Relaxed structures from a DFT study of gaseous [NbCl5]2; name: niobium pentachloride dimer

They can include metastable forms and fragments. An ion may have rearranged or come apart. Learned potentials proposed many of the starting structures.

The neutral form of (NbCl5)2 (10 Cl and 2 Nb atoms, singlet), relaxed in ωB97X-D3(BJ):
12
pbc="F F F"
Nb -1.737 -0.449 0.801
Cl -0.746 0.884 -1.125
Cl -3.787 0.192 0.15
Cl -1.36 1.441 2.032
Cl -2.168 -1.727 2.596
Cl -1.657 -2.22 -0.643
Nb 1.737 0.449 -0.801
Cl 0.746 -0.883 1.125
Cl 3.787 -0.192 -0.15
Cl 1.361 -1.44 -2.033
Cl 2.168 1.727 -2.596
Cl 1.656 2.22 0.643

The cation of (NbCl5)2 (10 Cl and 2 Nb atoms, charge +1, doublet), relaxed in ωB97X-D3(BJ):
12
pbc="F F F"
Nb 0.849 1.502 0.887
Cl 2.079 2.132 -0.854
Cl -0.13 3.421 1.389
Cl 1.33 -0.893 0.288
Cl 2.411 1.376 2.448
Cl -0.734 0.349 2.449
Nb -0.679 -1.422 -1.134
Cl 0.509 -0.865 -2.928
Cl -0.165 -3.568 -0.968
Cl -1.046 1.028 -0.699
Cl -2.705 -1.515 -2.017
Cl -1.721 -1.547 1.14

The anion of (NbCl5)2 (10 Cl and 2 Nb atoms, charge -1, doublet), relaxed in ωB97X-D3(BJ):
12
pbc="F F F"
Nb -1.671 -0.435 0.773
Cl -0.82 0.881 -1.116
Cl -3.797 0.178 0.172
Cl -1.446 1.435 2.1
Cl -2.191 -1.728 2.595
Cl -1.745 -2.269 -0.62
Nb 1.759 0.457 -0.814
Cl 0.703 -0.913 1.169
Cl 3.935 -0.136 -0.233
Cl 1.324 -1.473 -2.041
Cl 2.332 1.76 -2.659
Cl 1.618 2.241 0.675
